Relaxed structures: Im-3m Nb(110) on R3c LiTaO3(11-20)

10 cells of Nb(110) on 2 of LiTaO3(11-20), with [1-15] along [1-100]; the film is strained by +4.8% and +1.0% in the plane and −4.1% along its normal. The learned potential PET-MAD placed the film on the substrate, for up to three pairs of terminations. DFT then relaxed up to 6 Å on each side of the interface, with the rest of the substrate held and the rest of the film rigid, and the same atoms of each slab alone.

The strained slab of Im-3m Nb(110) alone (Nb50), relaxed in r2SCAN+rVV10:
50
Lattice="-4.7931 7.4462 0 -6.1141 -7.4462 0 0 0 22.4" pbc="T T F"
Nb -4.771 -5.663 6.85
Nb -7.299 -3.428 6.851
Nb -4.506 -2.685 6.85
Nb -1.713 -1.939 6.85
Nb -9.828 -1.195 6.851
Nb -7.035 -0.45 6.85
Nb -4.24 0.295 6.851
Nb -1.449 1.039 6.851
Nb -6.771 2.528 6.852
Nb -3.977 3.273 6.851
Nb -6.033 -4.546 8.988
Nb -3.24 -3.802 8.988
Nb -8.561 -2.312 8.988
Nb -5.769 -1.568 8.988
Nb -2.976 -0.824 8.988
Nb -0.183 -0.079 8.988
Nb -8.297 0.666 8.988
Nb -5.504 1.41 8.988
Nb -2.711 2.155 8.989
Nb -5.24 4.389 8.988
Nb -4.767 -5.665 11.201
Nb -7.296 -3.431 11.201
Nb -4.503 -2.687 11.201
Nb -1.71 -1.942 11.201
Nb -9.824 -1.197 11.201
Nb -7.032 -0.453 11.201
Nb -4.239 0.292 11.201
Nb -1.446 1.036 11.201
Nb -6.768 2.526 11.201
Nb -3.975 3.27 11.201
Nb -6.03 -4.546 13.467
Nb -3.237 -3.802 13.467
Nb -8.558 -2.312 13.467
Nb -5.765 -1.568 13.467
Nb -2.973 -0.823 13.467
Nb -0.18 -0.078 13.467
Nb -8.294 0.666 13.467
Nb -5.501 1.411 13.467
Nb -2.708 2.155 13.467
Nb -5.237 4.389 13.467
Nb -4.764 -5.659 15.604
Nb -7.292 -3.425 15.604
Nb -4.499 -2.681 15.604
Nb -1.707 -1.936 15.604
Nb -9.821 -1.191 15.604
Nb -7.028 -0.447 15.604
Nb -4.235 0.298 15.604
Nb -1.442 1.042 15.604
Nb -6.764 2.532 15.604
Nb -3.971 3.276 15.604

The interface (Li32Nb50O96Ta32), relaxed in r2SCAN+rVV10:
210
Lattice="-4.7931 7.4462 0 -6.1141 -7.4462 0 0 0 44.8" pbc="T T F"
O -4.386 -2.174 6.946
O -3.725 5.272 6.946
O -9.509 1.202 7.438
O -4.055 1.202 7.438
O -6.535 -3.993 7.66
O -5.874 3.453 7.66
Ta -5.689 -2.238 8.117
Ta -5.029 5.208 8.117
Ta -6.19 -5.823 8.324
O -6.241 -0.312 8.253
O -0.787 -0.312 8.253
Ta -5.529 1.623 8.324
Li -8.445 -3.738 8.396
Li -8.206 0.148 8.356
Li -2.752 0.148 8.356
Li -7.785 3.708 8.396
O -7.508 1.908 9.247
O -2.054 1.908 9.247
O -4.548 -2.78 9.489
O -3.887 4.666 9.489
O -7.269 -2.586 9.803
O -6.608 4.86 9.803
O -5.458 -5.52 10.014
O -4.797 1.926 10.014
O -8.823 -0.293 10.251
O -3.37 -0.293 10.251
Li -5.809 -3.626 10.871
Ta -8.673 -2.092 10.914
Ta -3.219 -2.092 10.914
Ta -8.343 1.626 10.908
Ta -2.889 1.626 10.908
Li -5.148 3.82 10.871
Li -10.758 0.046 11.091
Li -5.304 0.046 11.091
O -3.566 -4.036 11.561
O -2.906 3.411 11.561
O -5.083 -1.743 11.852
O -6.853 0.999 11.909
O -1.4 0.999 11.909
O -4.422 5.703 11.852
O -9.596 1.03 12.476
O -4.142 1.03 12.476
O -7.796 -1.743 12.566
O -2.342 -1.743 12.566
O -6.329 -4.015 12.832
O -5.669 3.431 12.832
Ta -6.311 -5.818 13.485
Li -8.477 -3.702 13.485
Ta -5.981 -2.094 13.485
Li -8.147 0.021 13.485
Li -2.694 0.021 13.485
Ta -5.65 1.629 13.485
Li -7.817 3.745 13.485
Ta -5.32 5.352 13.485
O -5.999 -0.292 14.138
O -0.545 -0.292 14.138
O -7.463 1.983 14.394
O -2.01 1.983 14.394
O -4.454 -2.692 14.479
O -3.794 4.754 14.479
O -7.181 -2.692 15.047
O -6.521 4.754 15.047
O -5.397 -5.463 15.133
O -4.737 1.983 15.133
O -8.726 -0.292 15.388
O -3.272 -0.292 15.388
Li -5.751 -3.702 16.041
Ta -8.707 -2.095 16.041
Ta -3.254 -2.095 16.041
Li -10.874 0.021 16.041
Li -5.42 0.021 16.041
Ta -8.377 1.629 16.041
Ta -2.924 1.629 16.041
Li -5.09 3.745 16.041
O -3.602 -4.015 16.695
O -2.942 3.431 16.695
O -5.067 -1.74 16.95
O -6.851 1.031 17.036
O -1.397 1.031 17.036
O -4.406 5.706 16.95
O -9.578 1.031 17.603
O -4.124 1.031 17.603
O -7.794 -1.74 17.689
O -2.34 -1.74 17.689
O -6.329 -4.015 17.944
O -5.669 3.431 17.944
Ta -6.311 -5.818 18.598
Li -8.477 -3.702 18.598
Ta -5.981 -2.094 18.598
Li -8.147 0.021 18.598
Li -2.694 0.021 18.598
Ta -5.65 1.629 18.598
Li -7.817 3.745 18.598
Ta -5.32 5.352 18.598
O -5.999 -0.292 19.251
O -0.545 -0.292 19.251
O -7.463 1.983 19.506
O -2.01 1.983 19.506
O -4.454 -2.692 19.592
O -3.794 4.754 19.592
O -5.397 -5.463 20.245
O -7.181 -2.692 20.16
O -4.737 1.983 20.245
O -6.521 4.754 20.16
O -8.726 -0.292 20.501
O -3.272 -0.292 20.501
Li -5.751 -3.702 21.154
Ta -8.707 -2.095 21.154
Ta -3.254 -2.095 21.154
Li -10.874 0.021 21.154
Li -5.42 0.021 21.154
Ta -8.377 1.629 21.154
Ta -2.924 1.629 21.154
Li -5.09 3.745 21.154
O -3.602 -4.015 21.808
O -2.942 3.431 21.808
O -5.046 -1.737 22.084
O -6.842 1.043 22.147
O -1.392 1.01 22.123
O -4.382 5.715 22.078
O -9.585 1.041 22.712
O -4.125 1.041 22.717
O -2.315 -1.778 22.806
O -7.804 -1.743 22.811
O -6.32 -4.009 23.044
O -5.582 3.441 23.088
Li -2.681 0.027 23.648
Ta -6.388 -5.801 23.7
Li -3.025 -3.685 23.657
Ta -6.023 -2.093 23.72
Li -8.234 -0.029 23.708
Ta -5.67 1.626 23.681
Ta -5.263 5.366 23.729
Li -8.511 -3.712 23.827
O -6.062 -0.28 24.354
O -0.551 -0.29 24.366
O -2.001 1.934 24.592
O -7.44 2.089 24.633
O -4.463 -2.714 24.727
O -3.782 4.916 24.849
O -7.06 -2.724 25.29
O -6.444 4.708 25.324
O -5.416 -5.513 25.382
O -3.352 -0.342 25.414
O -4.856 1.915 25.419
O -8.642 -0.244 25.717
Ta -3.216 -2.087 26.126
Li -4.966 3.738 26.138
Li -5.698 -3.801 26.151
Li -0.106 0.072 26.225
Li -5.719 0.228 26.188
Ta -8.438 1.58 26.192
Ta -3.089 1.498 26.286
Ta -8.551 -2.153 26.452
O -2.888 3.396 26.682
O -3.763 -3.916 27.048
O -1.485 1.021 27.267
O -6.885 1.416 27.484
O -7.123 -1.393 27.654
O -2.218 -1.433 27.706
Nb -3.079 0.282 28.788
Nb -3.128 3.467 28.777
Nb -6.427 -6.211 28.927
Nb -8.947 -0.915 28.933
Nb -6.01 -0.212 28.948
Nb -8.59 2.088 28.943
Nb -6.505 -3.06 28.988
Nb -3.621 -2.583 28.956
Nb -5.714 2.594 28.969
Nb -5.462 5.499 28.969
Nb -1.974 -0.635 31.129
Nb -1.728 2.331 31.089
Nb -5.115 -4.335 31.185
Nb -7.587 -2.109 31.152
Nb -4.785 -1.375 31.182
Nb -10.13 0.094 31.181
Nb -7.302 0.873 31.201
Nb -4.471 1.574 31.151
Nb -7.022 3.845 31.168
Nb -4.238 4.571 31.21
Nb -6.573 -6.209 33.364
Nb -6.308 -3.23 33.364
Nb -3.515 -2.486 33.364
Nb -8.837 -0.997 33.364
Nb -6.044 -0.252 33.364
Nb -3.251 0.493 33.364
Nb -8.573 1.982 33.364
Nb -5.78 2.727 33.364
Nb -2.987 3.471 33.364
Nb -5.516 5.705 33.364
Nb -5.042 -4.345 35.63
Nb -7.571 -2.111 35.63
Nb -4.778 -1.367 35.63
Nb -1.985 -0.622 35.63
Nb -10.1 0.122 35.63
Nb -7.307 0.867 35.63
Nb -4.514 1.612 35.63
Nb -1.721 2.356 35.63
Nb -7.043 3.846 35.63
Nb -4.25 4.59 35.63
Nb -6.569 -6.203 37.767
Nb -6.305 -3.224 37.767
Nb -3.512 -2.48 37.767
Nb -8.834 -0.991 37.767
Nb -6.041 -0.246 37.767
Nb -3.248 0.499 37.767
Nb -8.569 1.988 37.767
Nb -5.777 2.732 37.767
Nb -2.984 3.477 37.767
Nb -5.512 5.711 37.767
